Relaxed surfaces of CoAlO3 (R-3)

Miller indices refer to the conventional cell with roughly a = 4.8 Å, c = 12.9 Å. A slab's termination, or an adsorbate's site, needn't be the most stable one. Unless it was free, the lattice is the bulk crystal's, which may come from another functional.

A (0001) slab (6 Al, 6 Co and 18 O atoms), relaxed in r2SCAN:
30
Lattice="4.7775 0 0 -2.3888 4.1375 0 0 0 26.6629" pbc="T T F"
Co 0 0 7.421
O 1.65 0.053 7.96
O 3.906 1.402 7.96
O 1.61 2.682 7.96
Al 0 2.758 8.848
Al 2.389 1.379 9.166
O 0.754 1.495 10.094
O -1.471 2.737 10.094
O 0.717 4.043 10.094
Co 0 0 11.033
Co 0 2.758 11.332
O -0.722 1.258 12.269
O 1.66 2.883 12.269
O -0.938 4.134 12.269
Al 2.389 1.379 13.058
Al 0 0 13.604
O 3.111 0.121 14.394
O 0.938 1.383 14.394
O 3.117 2.634 14.394
Co 0 2.758 15.33
Co 2.389 1.379 15.629
O -0.717 1.474 16.569
O 1.471 2.78 16.569
O -0.754 4.022 16.569
Al 0 0 17.497
Al 0 2.758 17.815
O 0.739 1.326 18.703
O -1.61 2.835 18.703
O 0.871 4.114 18.703
Co 2.389 1.379 19.242

A (01-12) slab (6 Al, 6 Co and 18 O atoms), relaxed in r2SCAN:
30
Lattice="4.7775 0 0 0 5.117 0 0 0 23.1249" pbc="T T F"
O 0.739 3.322 7.043
O 1.624 0.786 7.064
Al 0.114 1.609 7.485
Co 2.318 4.223 7.454
O 3.847 0.163 7.998
O 3.348 2.678 7.994
Al 2.415 1.273 8.748
Co 0.003 3.738 8.712
O 1.671 4.577 9.143
O 0.756 2.039 9.19
O 3.126 1.156 10.466
O 4.041 3.733 10.513
Co 0 2.025 10.923
Al 2.401 4.476 10.853
O 0.94 0.475 11.538
O 1.448 3.068 11.587
Co 2.388 1.518 12.202
Al 4.765 4.184 12.272
O 3.126 4.928 12.612
O 4.04 2.387 12.659
O 1.633 1.504 13.934
O 0.718 4.083 13.982
Al 4.751 2.27 14.376
Co 2.386 4.922 14.412
O 3.818 0.865 15.131
O 3.319 3.38 15.127
Al 2.275 1.934 15.64
Co 0.071 4.437 15.671
O 1.65 0.221 16.082
O 0.765 2.757 16.061

A (11-20) slab (10 Al, 10 Co and 30 O atoms), relaxed in r2SCAN:
50
Lattice="5.117 0 0 0.6564 6.9698 0 0 0 25.4447" pbc="T T F"
O 3.112 5.317 7.036
O 0.89 0.718 7.289
O 4.719 2.85 7.251
Al 4.371 4.492 7.941
Co 1.707 5.948 7.937
Co 4.341 1.1 7.982
Al 1.215 2.439 8.02
O 1.235 4.177 8.585
O 4.985 6.271 8.642
O 2.706 1.758 8.862
O 5.275 1.739 9.455
O 3.758 4.179 9.636
O 2.378 6.291 9.624
Co 3.743 2.403 10.341
Co 2.035 4.573 10.32
Al 4.229 5.954 10.297
Al 1.616 1.016 10.354
O 3.392 0.67 11.048
O 2.027 2.797 11.06
O 0.494 5.223 11.265
O 3.064 5.239 11.787
O 0.854 0.689 11.998
O 4.605 2.809 12.004
Co 4.248 1.084 12.724
Al 1.293 2.462 12.731
Al 4.48 4.507 12.714
Co 1.525 5.886 12.721
O 1.168 4.161 13.441
O 4.919 6.281 13.446
O 2.71 1.731 13.657
O 5.28 1.747 14.179
O 3.747 4.173 14.384
O 2.381 6.299 14.396
Al 1.544 1.016 15.147
Co 3.739 2.397 15.125
Co 2.03 4.566 15.104
Al 4.158 5.954 15.091
O 3.395 0.678 15.82
O 2.015 2.79 15.809
O 0.499 5.231 15.99
O 3.068 5.212 16.582
O 0.788 0.699 16.803
O 4.539 2.793 16.86
Al 4.558 4.531 17.425
Co 4.066 1.022 17.508
Al 1.402 2.478 17.503
Co 1.433 5.869 17.462
O 1.055 4.12 18.193
O 4.884 6.252 18.156
O 2.661 1.653 18.409

A (10-14) slab (20 Al, 20 Co and 60 O atoms), relaxed in r2SCAN:
100
Lattice="7.0006 0 0 0 9.5551 0 0 0 26.7766" pbc="T T F"
O 2.426 6.217 7.033
O 6.028 3.259 7.115
O 6.996 0.636 7.792
O 3.471 3.943 7.764
O 6.944 5.504 7.841
O 3.31 8.959 7.771
Co 5.29 4.637 7.928
Al 1.804 4.887 7.967
Co 5.165 9.523 8.077
Al 3.067 7.191 8.292
Al 1.577 9.48 8.281
Co 6.516 2.349 8.549
Co 6.497 7.055 8.637
Al 3.122 2.531 8.686
O 1.294 3.098 8.665
O 4.725 6.441 8.732
O 4.736 1.656 8.77
O 1.216 7.832 8.782
O 2.259 0.995 9.538
O 5.739 8.59 9.549
O 5.753 3.825 9.565
O 2.252 5.681 9.606
O 3.211 7.906 10.324
O 6.728 1.63 10.372
O 3.262 3.103 10.42
O 6.699 6.451 10.387
Co 1.469 2.399 10.533
Co 1.498 7.141 10.52
Al 4.967 2.373 10.65
Al 4.847 7.149 10.581
Al 6.315 4.778 11.055
Al 6.318 9.531 11.065
Co 2.75 0.001 11.15
Co 2.743 4.776 11.173
O 4.516 0.72 11.321
O 4.505 5.498 11.33
O 0.996 8.833 11.326
O 0.985 4.05 11.358
O 1.978 1.462 12.124
O 5.514 3.328 12.111
O 1.993 6.23 12.128
O 5.48 8.093 12.083
O 6.486 0.716 12.895
O 2.976 4.049 12.932
O 6.493 5.506 12.881
O 2.972 8.831 12.885
Co 4.743 4.78 13.087
Co 4.735 9.552 13.07
Al 1.169 4.777 13.177
Al 1.16 9.554 13.164
Al 2.58 2.39 13.613
Al 2.572 7.167 13.599
Co 6.006 2.392 13.707
Co 5.997 7.164 13.69
O 0.764 7.894 13.844
O 4.255 1.672 13.882
O 0.768 3.113 13.892
O 4.248 6.438 13.895
O 1.747 5.714 14.649
O 1.762 0.927 14.653
O 5.261 3.851 14.693
O 5.227 8.616 14.665
O 6.236 6.445 15.447
O 2.755 7.894 15.418
O 6.225 1.669 15.456
O 2.744 3.11 15.451
Co 0.991 2.388 15.626
Co 0.997 7.168 15.603
Al 4.423 2.413 15.712
Al 4.425 7.166 15.721
Al 5.773 0.015 16.127
Al 5.894 4.794 16.196
Co 2.271 9.545 16.244
Co 2.242 4.803 16.256
O 4.013 0.758 16.405
O 4.042 5.493 16.389
O 0.478 8.841 16.357
O 0.529 4.038 16.452
O 1.481 1.393 17.239
O 5.001 3.354 17.227
O 1.488 6.263 17.171
O 4.988 8.119 17.211
O 6.005 0.733 18.007
O 2.524 4.112 17.995
O 6.015 5.503 18.045
Co 4.244 4.888 18.14
O 2.446 8.845 18.112
Al 0.619 9.413 18.091
Co 4.225 0.04 18.227
Al 2.163 2.464 18.496
Al 0.673 4.753 18.485
Co 5.576 2.421 18.699
Al 1.936 7.057 18.81
Co 5.451 7.307 18.849
O 3.797 6.44 18.936
O 3.745 1.753 18.984
O 0.43 2.985 19.006
O 0.269 8.001 19.013
O 1.315 5.726 19.744
O 4.713 8.685 19.662
